Relaxed point defects in ZnIn2O4 (P4122)

Each is one defect in a periodic cell, named by the atoms that it adds and removes. Nearby atoms may have rearranged, and its site needn't be the most stable one. Unless it was free, the lattice is the bulk crystal's, which may come from another functional.

O in place of one Zn atom (In32O65Zn15, charge -2), loosely relaxed in r2SCAN:
112
Lattice="6.3045 6.3045 -8.8939 6.3045 -6.3045 -8.8939 -6.3045 6.3045 -8.8939" pbc="T T T"
Zn 4.834 6.282 -24.579
O 6.218 4.748 -24.366
O 4.76 6.254 -22.468
O 4.732 3.302 -22.337
O 7.823 3.297 -22.186
Zn 6.256 4.82 -22.227
In 4.702 7.862 -21.169
O 3 4.85 -20.24
O 6.261 4.718 -20.1
O 3.032 1.556 -19.967
O 9.307 1.581 -20.011
In 7.746 3.161 -20.006
O 2.995 7.84 -19.969
In 4.496 4.581 -18.833
O 2.346 3.459 -18.095
In 9.559 1.513 -17.857
O 7.895 2.982 -17.863
O 1.5 6.334 -17.867
Zn 6.341 1.447 -17.785
In 3.107 7.74 -17.788
O 1.533 9.255 -17.847
O 10.948 -0.027 -17.65
O 4.801 0.061 -17.665
In 3.115 1.486 -17.74
O 4.931 2.906 -17.688
O 4.703 6.318 -17.679
In 7.85 4.703 -16.719
In 1.572 11.002 -16.695
In 1.508 4.604 -16.611
O 0.946 2.326 -16.383
O 6.28 1.519 -15.655
O 9.646 1.566 -15.65
O -0.108 7.861 -15.68
Zn 4.876 -0.027 -15.573
O 3.453 1.473 -15.566
In 4.856 3.125 -15.555
Zn -1.535 6.337 -15.567
Zn 4.786 6.266 -15.576
O 3.27 7.839 -15.615
In -1.518 9.455 -15.601
O 3.287 -1.604 -15.504
O 6.22 -1.585 -15.479
O -0.102 1.626 -15.461
O 3.3 4.699 -15.478
O -0.156 4.834 -15.417
O 6.229 4.756 -15.438
In 7.941 1.587 -14.473
In 1.75 1.597 -14.397
In 1.545 7.868 -14.448
O -1.575 6.238 -13.462
O 4.748 6.213 -13.465
O 4.727 -3.005 -13.427
In 3.126 -1.524 -13.358
Zn 6.301 -1.498 -13.358
In 9.439 -1.48 -13.431
O 4.743 -0.117 -13.436
O -1.593 3.305 -13.42
O 4.742 3.28 -13.382
O 7.856 -2.993 -13.332
O 7.825 -0.077 -13.278
O 1.552 3.313 -13.273
O 7.854 3.29 -13.288
Zn -0.038 4.831 -13.333
In 3.154 4.801 -13.339
Zn 6.304 4.826 -13.334
O 1.524 -0.095 -13.238
O 1.534 6.207 -13.229
In 4.735 1.553 -12.226
In -1.583 7.898 -12.246
O 6.37 -1.557 -11.251
O 2.944 -1.543 -11.202
O -3.291 4.674 -11.21
O 0.048 4.742 -11.233
O 2.983 4.729 -11.185
O 6.369 4.723 -11.249
In 7.816 -3.156 -11.135
Zn 1.391 -0.041 -11.129
Zn 7.782 -0.029 -11.131
O 2.981 1.558 -11.09
In 1.466 3.146 -11.123
In 7.802 3.134 -11.118
Zn 1.476 6.302 -11.131
O 0.091 7.823 -11.053
O 0.048 1.534 -11.028
O 6.389 1.519 -11.007
In 4.689 -1.538 -10.056
In -1.625 4.729 -9.994
In 4.716 4.712 -10.02
O -4.509 6.209 -9.105
O 1.511 0.074 -9.037
O 1.519 2.993 -8.968
O 1.571 6.406 -9.047
Zn -0.063 1.426 -8.922
Zn 6.296 1.432 -8.894
In 3.11 1.498 -8.917
O -1.6 2.962 -8.856
O 4.723 2.972 -8.865
O 4.593 -3.144 -8.818
O 4.711 0.101 -8.798
In 1.559 4.747 -7.838
O -0.111 1.515 -6.807
In 4.75 -3.079 -6.723
O 3.257 1.564 -6.744
In -1.521 3.125 -6.693
O 3.267 4.711 -6.663
O 3.227 -1.514 -6.602
In 1.538 1.562 -5.551
In 3.129 -1.491 -4.442
O 1.532 -0.09 -4.324
In -1.553 1.583 -3.352
O 0.151 1.579 -2.277
Zn 1.411 0.028 -2.16

O in place of one Zn atom (In32O65Zn15, charge -1, atomic moments summing to 0.9 μB), loosely relaxed in r2SCAN:
112
Lattice="6.3045 6.3045 -8.8939 6.3045 -6.3045 -8.8939 -6.3045 6.3045 -8.8939" pbc="T T T"
O 6.199 4.745 -24.359
O 4.732 6.218 -22.425
O 4.738 3.294 -22.315
O 7.84 3.289 -22.198
Zn 6.264 4.805 -22.248
In 4.721 7.866 -21.175
O 6.325 4.736 -20.133
O 2.996 4.801 -20.139
O 3.015 1.566 -19.977
In 7.777 3.143 -20.029
O 3.019 7.871 -19.977
In 4.642 4.669 -18.894
O 2.02 3.289 -17.986
In 9.531 1.494 -17.867
O 7.865 2.976 -17.873
O 1.529 6.403 -17.899
In 3.133 1.498 -17.795
Zn 6.327 1.478 -17.805
In 3.147 7.792 -17.806
O 1.562 9.297 -17.848
O 4.787 0.087 -17.682
O 4.845 2.956 -17.74
O 4.74 6.356 -17.686
O 10.917 -0.045 -17.611
In 1.571 4.746 -16.653
In 7.873 4.706 -16.725
In 1.565 11.031 -16.684
O 0.656 1.95 -16.361
O 6.26 1.544 -15.68
O 9.612 1.555 -15.652
O -0.093 7.834 -15.684
Zn 11.012 -0.1 -15.641
Zn 4.868 -0.005 -15.586
O 3.409 1.521 -15.615
In 4.85 3.156 -15.587
Zn -1.51 6.312 -15.576
Zn 4.819 6.297 -15.582
O 3.295 7.859 -15.632
In -1.513 9.432 -15.584
O 3.291 -1.572 -15.508
O 6.227 -1.552 -15.476
O -0.113 4.725 -15.467
O 3.314 4.727 -15.497
O 6.241 4.767 -15.463
O -0.112 1.473 -15.291
In 7.906 1.585 -14.461
In 1.57 7.87 -14.465
In 1.852 1.557 -14.297
O 4.732 -0.087 -13.457
O -1.578 3.291 -13.458
O -1.549 6.216 -13.483
O 4.758 6.214 -13.489
O 4.74 -2.999 -13.43
Zn 6.303 -1.486 -13.359
In 9.431 -1.514 -13.362
O 4.736 3.28 -13.41
Zn -0.023 4.814 -13.361
Zn 6.315 4.837 -13.353
O 7.845 -2.991 -13.304
In 3.149 -1.536 -13.348
O 1.563 3.309 -13.29
O 7.86 3.299 -13.289
In 3.167 4.81 -13.344
O 1.535 6.194 -13.262
O 1.534 -0.132 -13.214
O 7.832 -0.076 -13.246
In 4.764 1.567 -12.222
In -1.593 7.873 -12.246
O 6.368 -1.529 -11.25
O 0.058 4.739 -11.257
O 6.366 4.733 -11.252
O 2.966 -1.559 -11.191
O -3.29 4.722 -11.196
O 2.993 4.736 -11.19
In 7.768 -3.161 -11.112
Zn 1.43 -0.036 -11.112
Zn 7.799 -0.009 -11.129
O 3.001 1.561 -11.096
In 1.486 3.153 -11.121
In 7.815 3.158 -11.118
Zn 1.47 6.298 -11.144
O 0.087 7.827 -11.057
O 2.993 7.86 -11.129
O 0.071 1.539 -11.039
O 6.41 1.541 -11.005
In 4.705 -1.544 -10.039
In -1.597 4.743 -10.007
In 4.721 4.719 -10.013
O -4.622 6.297 -9.059
O 1.545 6.41 -9.056
O 1.527 0.083 -9.036
O 1.546 3.005 -8.968
Zn -0.028 1.462 -8.915
In 3.131 1.501 -8.907
Zn 6.3 1.469 -8.905
O -1.561 2.993 -8.859
O 4.742 2.974 -8.858
O 4.579 -3.174 -8.826
O 4.736 0.099 -8.787
In 1.569 4.756 -7.834
O -0.088 1.547 -6.806
In 4.71 -3.101 -6.743
O 3.27 1.558 -6.734
In -1.504 3.153 -6.695
O 3.243 -1.508 -6.605
O 3.25 4.685 -6.62
In 1.55 1.571 -5.54
In 3.136 -1.483 -4.44
O 1.538 -0.091 -4.329
In -1.569 1.578 -3.371
O 0.117 1.556 -2.275
Zn 1.38 0.033 -2.155

O in place of one Zn atom (In32O65Zn15, charge +1, atomic moments summing to 0.9 μB), loosely relaxed in r2SCAN:
112
Lattice="6.3045 6.3045 -8.8939 6.3045 -6.3045 -8.8939 -6.3045 6.3045 -8.8939" pbc="T T T"
O 6.199 4.797 -24.355
Zn 4.865 6.376 -24.27
O 4.72 3.302 -22.283
O 4.735 6.202 -22.261
O 7.837 3.306 -22.182
Zn 6.288 4.837 -22.204
O 3.011 4.766 -20.053
O 6.353 4.781 -20.115
In 7.736 3.187 -20.01
O 2.952 1.545 -19.946
O 6.348 1.552 -19.888
O 9.23 1.599 -19.937
In 1.529 3.19 -19.923
O 3.036 7.844 -19.945
In 4.719 4.73 -18.863
O 7.914 0.108 -17.898
O 1.68 3.083 -17.851
O 1.559 6.402 -17.907
O 1.556 9.283 -17.851
Zn 6.271 1.482 -17.786
In 9.387 1.634 -17.77
O 7.764 3.04 -17.839
Zn 0.016 7.787 -17.786
In 3.167 7.803 -17.768
O 4.746 0.093 -17.651
In 3.1 1.52 -17.729
O 4.744 2.994 -17.713
O 4.769 6.394 -17.645
In 1.606 4.756 -16.668
In 1.573 10.968 -16.639
O 6.236 1.528 -15.668
O 9.645 1.502 -15.654
O -0.098 7.889 -15.689
Zn 4.828 -0.007 -15.555
O 3.306 1.554 -15.583
In -1.412 3.147 -15.634
In 4.832 3.145 -15.554
Zn -1.473 6.316 -15.569
Zn 4.844 6.297 -15.56
O 3.302 7.869 -15.589
In -1.513 9.488 -15.556
O 3.301 -1.578 -15.49
O 9.641 -1.488 -15.515
O -0.113 1.513 -15.544
O 3.337 4.755 -15.505
O 6.243 -1.558 -15.426
O -0.052 4.789 -15.447
O 6.247 4.759 -15.426
In 7.913 1.542 -14.469
In 1.545 7.883 -14.459
In 1.574 1.58 -14.422
O 4.759 -0.111 -13.455
O -1.536 6.233 -13.464
O 4.74 -3.013 -13.368
O -1.523 3.301 -13.424
O 4.77 3.308 -13.376
In -3.107 4.773 -13.382
In 3.149 4.792 -13.366
Zn 6.359 4.807 -13.364
O 4.781 6.199 -13.432
In 3.13 -1.494 -13.338
Zn 6.304 -1.49 -13.316
In 9.438 -1.519 -13.318
O 1.569 3.319 -13.271
O 7.915 3.269 -13.31
Zn 0.014 4.832 -13.344
O 7.83 -3.046 -13.197
O 1.536 -0.082 -13.199
O 7.85 -0.098 -13.211
O 1.576 6.243 -13.212
In 4.738 1.552 -12.254
In 4.519 7.863 -12.309
In -1.546 1.608 -12.222
In -1.61 7.877 -12.224
O 6.495 4.729 -11.284
O 6.373 -1.583 -11.214
O 2.966 -1.537 -11.184
O -3.222 4.687 -11.203
O 0.102 4.775 -11.223
O 3.019 4.766 -11.191
Zn 1.468 0.015 -11.106
Zn 7.793 -0.004 -11.101
O 3.032 1.594 -11.056
In 7.867 3.094 -11.144
In 1.51 3.166 -11.11
Zn -4.624 6.194 -11.135
Zn 1.455 6.326 -11.11
O 0.097 1.569 -10.979
O 6.387 1.55 -11.008
In 4.792 4.535 -10.217
In 4.689 -1.504 -10.02
In -1.542 4.738 -9.975
O 5.985 -5.197 -9.468
O 4.896 6.543 -9.268
O -4.582 6.202 -9.115
O 1.553 0.103 -9.005
Zn 0.006 1.49 -8.878
In 3.145 1.523 -8.885
O 1.569 3.033 -8.939
O 4.524 -3.149 -8.825
O 4.76 0.138 -8.775
O -1.551 3.007 -8.821
O 4.749 3.047 -8.836
In 1.597 -1.549 -7.772
In 1.595 4.756 -7.771
O -0.076 1.545 -6.761
O 3.29 1.603 -6.72
In -1.489 3.152 -6.659
O 3.322 -1.547 -6.617
In 1.581 1.575 -5.535
O 1.586 -0.081 -4.297
O -0.069 1.344 -1.986

O in place of one In atom (In31O65Zn16, charge +1, atomic moments summing to 1.8 μB), loosely relaxed in r2SCAN:
112
Lattice="6.3045 6.3045 -8.8939 6.3045 -6.3045 -8.8939 -6.3045 6.3045 -8.8939" pbc="T T T"
O 6.168 4.703 -24.352
Zn 4.728 6.175 -24.441
O 4.702 3.244 -22.29
Zn 6.187 4.732 -22.251
O 4.696 6.157 -22.341
O 7.846 3.416 -22.21
In 4.748 7.839 -21.137
O 6.419 4.823 -20.191
O 3 4.72 -20.06
In 7.839 3.197 -20.028
O 3.005 7.845 -19.968
O 3.013 1.539 -19.936
O 6.434 1.6 -19.901
O 9.368 1.645 -19.935
In 4.749 4.745 -18.925
O 1.532 0.098 -17.904
O 7.908 0.125 -17.901
O 7.954 3.059 -17.863
O 1.533 6.354 -17.902
In 3.177 1.498 -17.76
Zn 6.338 1.523 -17.804
In 9.502 1.53 -17.769
O 1.528 2.955 -17.818
O 4.798 3.03 -17.777
In 3.132 7.789 -17.796
O 1.542 9.303 -17.841
O 4.824 0.077 -17.704
O 4.759 6.395 -17.688
O 11.132 0.113 -17.607
In 1.595 4.689 -16.655
In 1.536 11.047 -16.678
O 3.545 1.476 -15.693
O 6.345 1.579 -15.715
O -0.094 7.835 -15.694
Zn 4.887 0.036 -15.601
O 9.736 1.537 -15.587
In 4.831 3.145 -15.571
Zn -1.489 6.29 -15.583
Zn 4.817 6.298 -15.581
O 3.285 7.876 -15.63
In -1.54 9.403 -15.574
O 3.274 -1.563 -15.533
O 9.55 -1.61 -15.514
O 6.189 -1.512 -15.468
In -1.461 3.17 -15.508
O 3.324 4.752 -15.519
O -0.075 4.752 -15.429
O 6.225 4.764 -15.432
O 0.128 1.311 -15.215
In 1.564 7.945 -14.473
O 1.279 1.232 -14.447
In 7.948 1.561 -14.437
O 1.323 0.112 -13.585
O 4.75 -0.075 -13.478
O 4.765 6.226 -13.475
O 4.727 -2.978 -13.421
In 3.16 -1.454 -13.406
O -1.561 3.281 -13.38
O 4.754 3.331 -13.388
O -1.512 6.192 -13.441
O 7.824 -3.024 -13.284
Zn 6.283 -1.487 -13.331
In 9.403 -1.548 -13.335
O 7.879 3.286 -13.282
In -3.147 4.786 -13.325
In 3.148 4.831 -13.342
Zn 6.3 4.816 -13.328
Zn 0.031 4.89 -13.309
O 7.835 -0.099 -13.219
O 1.469 3.546 -13.216
O 1.578 6.338 -13.194
In 4.691 1.595 -12.26
In -1.558 7.846 -12.191
O 6.372 -1.579 -11.233
O 2.988 -1.455 -11.241
O -3.31 4.735 -11.167
O 0.078 4.824 -11.213
O 6.4 4.76 -11.223
O 6.396 -4.765 -11.062
In 7.818 -3.164 -11.107
Zn 7.768 -0.01 -11.112
O 2.958 1.536 -11.092
In 7.793 3.13 -11.116
In 1.499 3.179 -11.143
O 3.034 4.797 -11.135
Zn 1.525 6.338 -11.101
Zn 1.465 0.02 -10.995
O 0.095 1.538 -11.005
O 6.356 1.533 -11.012
In 4.722 -1.584 -10.009
In -1.592 4.713 -10.008
In 4.753 4.748 -9.985
Zn 6.319 -4.839 -9.04
O 1.541 0.094 -8.963
O 1.54 3.013 -8.971
Zn -0.017 1.503 -8.887
In 3.141 1.515 -8.909
Zn 6.294 1.46 -8.91
O -1.571 2.994 -8.852
O 4.851 -3.32 -8.774
O 4.727 0.068 -8.784
O 4.723 3.001 -8.849
In 1.538 4.745 -7.817
In 1.58 -1.568 -7.74
O -0.101 1.564 -6.788
O 3.282 1.52 -6.731
In -1.521 3.16 -6.693
O 3.32 -1.575 -6.599
In 1.554 1.559 -5.564
O 1.563 -0.1 -4.34
In -1.573 1.589 -3.388
Zn 1.506 -0.013 -2.237

O in place of one In atom (In31O65Zn16, charge -1), loosely relaxed in r2SCAN:
112
Lattice="6.3045 6.3045 -8.8939 6.3045 -6.3045 -8.8939 -6.3045 6.3045 -8.8939" pbc="T T T"
Zn 4.754 6.184 -24.443
O 4.688 3.242 -22.283
Zn 6.21 4.776 -22.265
O 4.658 6.147 -22.32
O 7.844 3.389 -22.208
In 4.768 7.831 -21.142
O 6.416 4.819 -20.183
O 2.991 4.725 -20.05
In 7.84 3.194 -20.04
O 3.01 7.853 -19.964
O 3.013 1.554 -19.913
O 6.433 1.605 -19.904
O 9.372 1.647 -19.921
In 4.751 4.761 -18.923
O 1.536 0.105 -17.918
O 7.912 0.13 -17.895
O 7.952 3.067 -17.873
O 1.539 6.368 -17.895
Zn 6.337 1.521 -17.807
In 9.5 1.539 -17.756
O 1.526 2.968 -17.813
O 4.811 3.049 -17.78
In 3.136 7.809 -17.791
O 1.546 9.329 -17.829
O 4.827 0.097 -17.73
In 3.181 1.504 -17.713
O 4.758 6.411 -17.691
O 11.105 0.097 -17.631
In 1.617 4.695 -16.642
O 3.543 1.544 -15.677
O 6.377 1.601 -15.717
O -0.102 7.821 -15.695
Zn 4.882 0.067 -15.593
O 9.721 1.542 -15.584
In 4.842 3.152 -15.561
Zn -1.482 6.256 -15.579
Zn 4.827 6.313 -15.577
O 3.29 7.886 -15.63
In -1.551 9.387 -15.562
O 3.278 -1.551 -15.549
O 6.21 -1.522 -15.457
In -1.361 3.102 -15.458
O -0.066 4.762 -15.454
O 3.357 4.795 -15.536
O -0.151 10.964 -15.467
O 6.248 4.783 -15.435
O -0.023 1.26 -15.312
O 1.308 0.859 -14.815
In 1.562 7.943 -14.476
In 7.959 1.567 -14.427
O 1.291 0.056 -13.507
O 4.766 6.238 -13.469
O 4.681 -2.951 -13.408
In 3.081 -1.366 -13.433
O 4.75 -0.073 -13.45
O 4.801 3.356 -13.376
In 3.137 4.812 -13.355
O -1.527 6.209 -13.447
O 7.807 -3.033 -13.266
In 9.389 -1.556 -13.332
Zn 6.251 -1.478 -13.321
O -1.566 3.283 -13.343
O 7.885 3.293 -13.271
In -3.129 4.783 -13.329
Zn 6.307 4.833 -13.321
Zn 0.066 4.87 -13.309
O 7.823 -0.099 -13.209
O 1.528 3.503 -13.242
O 1.598 6.358 -13.187
In 4.685 1.613 -12.274
In -1.565 7.841 -12.181
O 6.37 -1.575 -11.215
O 2.982 -1.461 -11.241
In 1.492 3.171 -11.202
O -3.306 4.744 -11.165
O 0.093 4.826 -11.176
O 6.406 4.767 -11.212
In 7.808 -3.168 -11.086
Zn 1.457 0.038 -11.054
Zn 7.764 -0.002 -11.107
O 2.97 1.529 -11.085
In 7.8 3.144 -11.108
O 3.039 4.796 -11.137
Zn 1.522 6.331 -11.101
O 6.381 -4.762 -11.043
O 0.08 1.542 -10.979
O 6.355 1.55 -11.009
In 4.703 -1.597 -10.003
In -1.579 4.727 -10.005
In 4.746 4.74 -9.992
Zn 6.316 -4.85 -8.972
O 1.535 0.084 -8.97
O 1.547 3.013 -8.992
Zn -0.012 1.512 -8.889
In 3.13 1.507 -8.92
Zn 6.291 1.467 -8.904
O 4.846 -3.319 -8.759
O 4.72 0.067 -8.79
O -1.571 3.006 -8.838
O 4.72 2.993 -8.845
In 1.534 4.739 -7.833
In -4.775 4.793 -7.759
In 1.611 -1.571 -7.737
O -0.102 1.583 -6.781
O 3.266 1.505 -6.738
In -1.531 3.186 -6.676
O 3.351 -1.622 -6.597
O 3.237 4.683 -6.617
In 1.551 1.558 -5.555
O 1.574 -0.095 -4.328
In -1.58 1.603 -3.386
Zn 1.509 -0.004 -2.222

O in place of one In atom (In31O65Zn16, charge -3), loosely relaxed in r2SCAN:
112
Lattice="6.3045 6.3045 -8.8939 6.3045 -6.3045 -8.8939 -6.3045 6.3045 -8.8939" pbc="T T T"
Zn 4.818 6.333 -24.486
O 6.231 4.792 -24.356
O 4.753 6.254 -22.372
O 4.763 3.348 -22.329
O 7.842 3.312 -22.156
Zn 6.297 4.846 -22.228
O 3.067 4.768 -20.073
O 6.405 4.782 -20.127
O 9.338 1.608 -19.98
In 7.808 3.169 -19.987
O 2.978 7.886 -19.973
O 6.396 1.562 -19.927
In 1.662 3.099 -19.899
In 4.76 4.71 -18.868
O 8.044 0.149 -17.986
O 1.524 6.438 -17.923
O 1.528 9.309 -17.867
Zn 0.161 1.548 -17.77
Zn 6.257 1.486 -17.789
In 9.547 1.563 -17.816
O 7.939 3.039 -17.847
O 1.459 3.075 -17.816
In 3.141 7.832 -17.802
O 11.168 0.142 -17.693
O 4.963 3.044 -17.735
O 4.739 6.412 -17.683
In 1.549 4.761 -16.708
In 7.84 4.755 -16.694
In 1.639 10.954 -16.604
O -0.049 1.567 -15.675
In 4.729 3.1 -15.661
O -0.104 7.927 -15.692
O 9.521 -1.508 -15.566
O 6.263 1.559 -15.638
O 9.655 1.59 -15.626
In -1.468 3.192 -15.589
Zn 4.81 6.292 -15.587
Zn -1.495 6.359 -15.591
O 3.258 7.863 -15.622
Zn 4.795 -0.003 -15.541
O -0.097 4.824 -15.454
O 3.269 4.758 -15.531
O 6.181 4.751 -15.485
O 3.306 -1.646 -15.371
O 6.276 -1.681 -15.228
O 3.478 1.491 -15.161
In 7.92 1.582 -14.464
In 1.594 1.582 -14.441
In 1.548 7.902 -14.441
O 4.721 6.247 -13.488
O -1.554 6.255 -13.517
In 9.443 -1.482 -13.377
O -1.568 3.311 -13.437
O 4.762 3.383 -13.409
In 3.134 4.811 -13.365
Zn 6.274 4.821 -13.405
O 4.727 -3.043 -13.345
In 3.168 -1.5 -13.269
O 4.816 -0.162 -13.318
O 1.508 3.34 -13.283
O 7.874 3.311 -13.321
Zn -0.037 4.864 -13.318
O 7.899 -2.995 -13.224
Zn 6.328 -1.535 -13.241
O 1.532 -0.086 -13.195
O 7.897 -0.038 -13.193
O 1.534 6.243 -13.222
In 4.681 1.622 -12.33
In -1.57 7.911 -12.258
In -1.606 1.606 -12.243
O -3.318 4.704 -11.282
O 6.351 4.78 -11.304
O -3.339 7.781 -11.304
O 6.468 -1.571 -11.19
In 7.759 3.18 -11.152
O -0.026 4.801 -11.231
O 2.99 4.768 -11.195
O 3.017 -1.533 -11.125
Zn 1.465 0.039 -11.12
Zn 7.779 0.02 -11.13
O 2.971 1.628 -11.093
In 1.419 3.224 -11.115
Zn 1.455 6.318 -11.11
O 6.422 -4.749 -10.999
O 0.048 1.572 -11.012
O 6.338 1.585 -11.04
In 4.783 -1.529 -10.022
In 4.726 4.795 -10.031
In -1.774 4.897 -9.909
O -4.892 6.187 -9.206
O 1.531 0.133 -9.021
O 1.503 3.07 -8.958
Zn -0.036 1.534 -8.903
Zn 6.28 1.529 -8.925
In 3.118 1.574 -8.926
O 4.725 3.059 -8.868
O 4.771 -3.236 -8.84
O 4.733 0.145 -8.798
O -1.62 3.026 -8.824
O -3.419 6.069 -8.778
O -0.777 5.966 -8.5
In 1.303 4.885 -7.861
O -0.089 1.535 -6.795
O 3.278 1.607 -6.756
O 3.29 -1.534 -6.663
In 4.749 3.23 -6.709
In -1.501 3.132 -6.635
In 1.567 1.649 -5.557
In 3.143 -1.476 -4.51
O 1.503 -0.098 -4.455
In -1.531 1.554 -3.31
Zn 1.535 0.049 -2.353

O in place of one In atom (In31O65Zn16, charge +2, atomic moments summing to 2.7 μB), loosely relaxed in r2SCAN:
112
Lattice="6.3045 6.3045 -8.8939 6.3045 -6.3045 -8.8939 -6.3045 6.3045 -8.8939" pbc="T T T"
O 6.167 4.705 -24.351
O 4.698 3.242 -22.293
Zn 6.18 4.723 -22.251
O 4.697 6.159 -22.343
O 7.846 3.412 -22.212
In 4.746 7.836 -21.134
O 6.418 4.82 -20.191
O 3.001 4.717 -20.055
In 7.839 3.197 -20.028
O 3.003 7.846 -19.968
O 3.018 1.539 -19.938
O 6.431 1.595 -19.898
O 9.367 1.642 -19.939
In 4.75 4.745 -18.922
O 1.541 0.105 -17.894
O 7.901 0.128 -17.902
O 7.948 3.059 -17.859
O 1.531 6.354 -17.902
In 3.177 1.5 -17.778
Zn 6.342 1.529 -17.805
In 9.502 1.533 -17.771
O 1.539 2.951 -17.802
O 4.79 3.021 -17.762
In 3.131 7.789 -17.797
O 1.542 9.304 -17.838
O 4.818 0.078 -17.677
O 4.759 6.393 -17.684
O 11.129 0.113 -17.608
In 1.591 4.7 -16.651
In 1.535 11.046 -16.677
O 3.569 1.442 -15.67
O 6.319 1.565 -15.71
O -0.1 7.83 -15.695
Zn 4.897 0.01 -15.606
O 9.725 1.539 -15.586
In 4.852 3.169 -15.57
Zn -1.499 6.292 -15.59
Zn 4.824 6.305 -15.583
O 3.282 7.872 -15.627
In -1.542 9.403 -15.577
O 3.285 -1.545 -15.537
O 6.183 -1.497 -15.471
Zn 11.022 -0.133 -15.549
In -1.464 3.169 -15.506
O 3.326 4.739 -15.516
O -0.071 4.754 -15.405
O 6.242 4.773 -15.428
O 0.127 1.309 -15.216
In 1.555 7.943 -14.478
O 1.27 1.226 -14.445
In 7.943 1.553 -14.432
O 1.321 0.11 -13.597
O 4.755 -0.068 -13.511
O 4.772 6.236 -13.476
O 4.728 -2.972 -13.423
In 3.162 -1.459 -13.407
O -1.543 3.289 -13.374
O 4.744 3.332 -13.394
O -1.499 6.18 -13.436
O 7.816 -3.021 -13.285
Zn 6.289 -1.499 -13.322
In 9.403 -1.549 -13.333
O 7.874 3.284 -13.285
In -3.15 4.781 -13.324
In 3.162 4.849 -13.342
Zn 6.306 4.822 -13.324
Zn 0.015 4.894 -13.306
O 7.83 -0.104 -13.218
O 1.451 3.561 -13.239
O 1.564 6.32 -13.199
In 4.699 1.592 -12.263
In -1.555 7.85 -12.197
O 6.368 -1.577 -11.235
O 2.989 -1.451 -11.248
O -3.308 4.739 -11.165
O 0.077 4.819 -11.227
O 6.397 4.76 -11.225
O 6.402 -4.763 -11.056
In 7.817 -3.16 -11.105
Zn 7.77 -0.009 -11.111
O 2.956 1.542 -11.109
In 7.792 3.131 -11.112
In 1.5 3.177 -11.136
O 3.026 4.792 -11.145
Zn 1.528 6.341 -11.101
Zn 1.464 0.018 -10.996
O 0.099 1.543 -11.012
O 6.354 1.532 -11.013
In 4.72 -1.586 -10.009
In -1.594 4.709 -10.006
In 4.75 4.75 -9.988
Zn 6.317 -4.84 -9.038
O 1.543 0.099 -8.97
O 1.539 3.018 -8.974
Zn -0.015 1.504 -8.891
In 3.143 1.515 -8.913
Zn 6.293 1.462 -8.91
O 4.72 3.002 -8.854
O 4.855 -3.318 -8.767
O 4.726 0.065 -8.784
O -1.569 2.996 -8.849
In 1.544 4.746 -7.819
In 1.597 -1.558 -7.744
O -0.097 1.571 -6.791
O 3.284 1.511 -6.731
In -1.525 3.153 -6.691
O 3.328 -1.577 -6.594
O 3.242 4.692 -6.619
In 1.557 1.559 -5.563
O 1.569 -0.1 -4.337
In -1.563 1.599 -3.383
Zn 1.505 -0.013 -2.234

O in place of one In atom (In31O65Zn16, charge -2, atomic moments summing to 0.9 μB), loosely relaxed in r2SCAN:
112
Lattice="6.3045 6.3045 -8.8939 6.3045 -6.3045 -8.8939 -6.3045 6.3045 -8.8939" pbc="T T T"
Zn 4.79 6.352 -24.483
O 6.189 4.805 -24.342
O 4.741 6.25 -22.371
O 4.74 3.344 -22.312
O 7.854 3.318 -22.184
Zn 6.284 4.85 -22.224
O 6.405 4.782 -20.151
O 3.051 4.792 -20.063
O 6.403 1.545 -19.951
O 9.332 1.595 -19.987
In 7.806 3.162 -20.009
O 3.001 7.905 -19.953
In 1.634 3.133 -19.905
In 4.763 4.708 -18.883
O 7.917 3.031 -17.864
O 1.532 6.433 -17.902
O 1.561 9.318 -17.859
Zn 6.227 1.474 -17.834
In 9.499 1.559 -17.807
Zn 0.031 1.666 -17.777
O 4.954 3.03 -17.776
O 1.405 3.093 -17.823
In 3.16 7.805 -17.79
O 11.153 0.169 -17.691
O 4.762 6.399 -17.678
O 2.731 -0.031 -17.642
In 7.844 4.735 -16.691
In 1.558 4.753 -16.684
In 1.601 10.868 -16.52
O 6.259 1.548 -15.668
O -0.078 1.581 -15.675
In 4.725 3.079 -15.692
O -0.086 7.943 -15.688
O 9.518 -1.504 -15.555
Zn 4.8 0.01 -15.579
O 9.626 1.599 -15.621
In -1.491 3.198 -15.557
Zn 4.839 6.276 -15.584
Zn -1.485 6.363 -15.574
O 3.278 7.865 -15.617
O 3.289 4.743 -15.539
O 6.185 4.716 -15.477
O 3.312 -1.632 -15.412
O 3.392 1.463 -15.44
O -0.095 4.822 -15.431
O 6.258 -1.631 -15.268
In 1.612 1.571 -14.483
In 7.889 1.593 -14.457
In 1.561 7.884 -14.432
O 4.752 6.221 -13.481
O -1.544 6.257 -13.492
O 4.731 -3.029 -13.357
In 9.431 -1.473 -13.363
O 4.79 -0.11 -13.38
O -1.572 3.32 -13.401
O 4.766 3.319 -13.442
In 3.162 4.787 -13.374
Zn 6.287 4.785 -13.41
In 3.173 -1.489 -13.283
Zn 6.317 -1.498 -13.26
O 1.553 3.306 -13.302
O 7.884 3.32 -13.292
Zn -0.005 4.853 -13.336
O 7.873 -2.98 -13.224
O 1.544 -0.082 -13.223
O 7.876 -0.029 -13.182
O 1.568 6.22 -13.23
In 4.716 1.61 -12.269
In -1.587 1.594 -12.238
In -1.596 7.912 -12.231
O 0.056 4.763 -11.269
O 6.399 4.811 -11.253
O -3.379 7.801 -11.296
O 6.442 -1.546 -11.207
O 3.033 4.739 -11.207
O -3.297 4.759 -11.205
O 3.015 -1.534 -11.135
Zn 1.473 0.023 -11.124
Zn 7.784 0.022 -11.108
O 2.995 1.592 -11.069
In 1.483 3.181 -11.131
In 7.797 3.19 -11.131
Zn 1.491 6.309 -11.128
O 6.399 -4.738 -10.989
O 0.069 1.566 -11.008
O 6.367 1.595 -11.009
In 4.772 -1.523 -10.011
In -1.616 4.773 -9.987
In 4.735 4.802 -10.009
O -4.923 6.229 -9.067
O 1.714 6.42 -9.102
O 1.541 0.113 -9.014
O 1.523 3.06 -8.956
Zn -0.01 1.511 -8.897
Zn 6.288 1.524 -8.909
In 3.124 1.558 -8.9
O 4.732 3.063 -8.852
O 4.732 -3.226 -8.826
O 4.747 0.145 -8.782
O -1.582 3.004 -8.821
O -0.902 6.01 -8.577
In 1.369 4.855 -7.838
O -0.073 1.531 -6.78
O 3.285 1.599 -6.734
In 4.74 3.218 -6.687
O 3.286 -1.532 -6.641
In -1.483 3.13 -6.635
In 1.576 1.645 -5.534
In 3.157 -1.465 -4.477
O 1.502 -0.108 -4.439
In -1.544 1.554 -3.331
Zn 1.5 0.091 -2.38
